Relaxed structures: In0.375Al0.0625Ga0.5625As/GaAs0.5Sb0.5 on InP(001)

Each layer is strained to the substrate's lattice, and an alloy is one quasirandom cell.

A superlattice of the two layers (AlAs38Ga36In11Sb10), relaxed in r2SCAN:
96
Lattice="8.3226 0 0 0 8.3226 0 0 0 34.855" pbc="T T T"
Ga 8.271 4.153 0.595
In 8.25 0.005 0.666
In 4.248 0.072 0.743
In 4.21 4.084 0.701
As 1.948 4.147 2.011
As 2.068 0.013 2.145
As 6.374 4.149 2.215
As 6.273 0.012 2.39
In 2.02 2.122 3.649
In 2.043 6.2 3.619
Ga 6.303 2.127 3.691
Ga 6.287 6.197 3.668
As 4.245 2.193 5.049
As 4.247 6.132 5.047
As 8.237 2.085 5.204
As 8.243 6.238 5.169
In 4.181 0 6.511
Ga 4.193 4.163 6.507
Ga 8.294 4.17 6.537
Ga 8.284 8.315 6.547
As 2.083 4.159 7.864
As 6.24 4.164 7.909
As 1.971 8.321 7.974
As 6.334 8.32 8.016
Al 2.044 2.115 9.292
Ga 6.272 2.117 9.302
Ga 2.04 6.201 9.29
Ga 6.268 6.206 9.303
As 4.163 2.086 10.581
As 4.163 6.237 10.583
As 8.311 2.197 10.705
As 8.305 6.132 10.71
In 8.295 0.005 12.165
In 4.198 4.164 12.168
Ga 8.278 4.163 12.202
In 4.199 8.32 12.152
As 1.989 4.168 13.572
As 6.321 4.165 13.744
As 2.091 8.319 13.66
As 6.242 8.32 13.788
Ga 6.252 2.077 15.136
In 2.084 2.109 15.161
In 2.065 6.217 15.181
Ga 6.264 6.247 15.152
As 4.279 2.088 16.617
As 8.216 2.07 16.604
As 4.277 6.238 16.616
As 8.213 6.249 16.651
Ga 4.214 0 17.998
Ga 8.276 0.024 17.999
Ga 8.204 4.134 17.954
Ga 4.294 4.165 17.971
As 2.075 0.018 19.333
As 6.253 0.011 19.418
As 6.261 4.148 19.438
Sb 2.077 4.154 19.389
Ga 6.249 2.07 20.812
Ga 6.312 6.249 20.756
Ga 1.998 6.366 20.802
Ga 2.083 1.969 20.856
As 4.186 2.032 22.212
As 8.309 2.047 22.205
As 8.299 6.282 22.207
Sb 4.174 6.271 22.27
Ga 0.003 4.161 23.529
Ga 8.244 0.009 23.633
Ga 4.157 4.027 23.641
Ga 4.269 0.116 23.751
As 6.291 0.048 25.141
Sb 2.059 0.037 25.173
Sb 2.047 4.118 25.167
Sb 6.274 4.132 25.154
Ga 6.246 6.368 26.558
Ga 6.346 1.972 26.675
Ga 2.089 6.241 26.68
Ga 1.965 2.075 26.797
Sb 4.191 2.038 28.205
As 8.279 2.033 28.194
Sb 4.205 6.29 28.202
Sb 8.289 6.271 28.179
Ga 8.212 4.048 29.586
Ga 8.32 0.095 29.715
Ga 4.29 4.161 29.704
Ga 4.155 0.006 29.857
As 6.295 0.03 31.145
Sb 2.049 4.136 31.082
As 6.292 4.125 31.11
As 2.018 0.039 31.179
Ga 6.365 6.229 32.442
Ga 6.264 2.087 32.549
Ga 1.929 6.311 32.549
Ga 2.058 2.028 32.654
As 4.2 2.06 33.917
Sb 4.187 6.257 33.876
As 8.28 2.149 33.999
As 8.267 6.173 33.997
